Relaxed crystal structures

Cd2Zn (Fm-3m), relaxed in r2SCAN:
{"group": "Fm-3m", "cell": {"a": 6.358}, "sites": [["Cd", "8c", 0.25, 0.25, 0.25], ["Zn", "4a", 0, 0, 0]]}

Cd2Zn (P42/mnm), no spin, relaxed in r2SCAN:
{"group": "P4_2/mnm", "cell": {"a": 6.96, "c": 2.953}, "sites": [["Zn", "2a", 0, 0, 0], ["Cd", "4f", 0.2678, 0.2678, 0]]}
